Relaxed crystal structures

AcN (P63mc), relaxed in r2SCAN:
{"group": "P6_3mc", "cell": {"a": 4.289, "c": 6.266}, "sites": [["Ac", "2b", "1/3", "2/3", 0], ["N", "2b", "1/3", "2/3", 0.4072]]}

YN (F-43m), relaxed in r2SCAN:
{"group": "F-43m", "cell": {"a": 5.269}, "sites": [["Y", "4a", 0, 0, 0], ["N", "4c", 0.25, 0.25, 0.25]]}
